Relaxed point defects in Nd2IrCu (P21/m)

Each is one defect in a periodic cell, named by the atoms that it adds and removes. Nearby atoms may have rearranged, and its site needn't be the most stable one. Unless it was free, the lattice is the bulk crystal's, which may come from another functional.

One Cu vacancy (Cu11Ir12Nd24), relaxed in r2SCAN:
47
Lattice="5.7366 -8.7711 -0.014 -8.5106 0 7.4186 -8.6993 0 -7.3765" pbc="T T T"
Nd -4.461 -5.489 -6.819
Cu -7.25 -1.089 -5.793
Ir -5.747 -7.677 -5.288
Ir -5.765 -3.275 -5.276
Nd -8.655 -3.31 -4.151
Nd -2.916 -3.263 -4.167
Nd -2.891 -7.678 -4.07
Nd -5.777 -5.474 -3.232
Nd -11.521 -1.111 -3.213
Nd -5.796 -1.119 -3.216
Ir -8.665 -5.494 -2.075
Ir -2.976 -5.409 -2.126
Ir -8.719 -1.169 -2.105
Ir -2.938 -1.084 -2.079
Cu -7.16 -7.677 -1.565
Cu -1.436 -3.256 -1.574
Cu -12.923 -3.297 -1.54
Cu -7.177 -3.313 -1.547
Nd -4.137 -7.671 -0.611
Nd -9.964 -7.677 -0.539
Nd 1.543 -7.676 -0.524
Nd -9.968 -3.301 -0.524
Nd -4.231 -3.278 -0.544
Nd -1.527 -5.458 0.539
Nd -7.244 -5.504 0.583
Nd -12.979 -1.083 0.584
Nd -7.266 -1.121 0.564
Nd -1.498 -1.087 0.577
Cu 1.445 -5.478 1.547
Cu -10.027 -5.488 1.613
Cu -4.293 -5.5 1.572
Cu -10.027 -1.078 1.578
Cu -4.298 -1.104 1.574
Ir -2.79 -7.67 2.057
Ir -8.524 -3.287 2.127
Ir -2.794 -3.305 2.095
Ir -8.565 -7.677 2.165
Nd 0.045 -7.673 3.218
Nd -5.698 -3.298 3.244
Nd -5.717 -7.674 3.26
Nd -8.57 -5.457 4.184
Nd -2.817 -5.486 4.163
Nd -8.545 -1.082 4.166
Ir -5.728 -5.485 5.324
Ir -5.708 -1.095 5.304
Cu -4.215 -7.672 5.837
Nd -7 -3.284 6.855
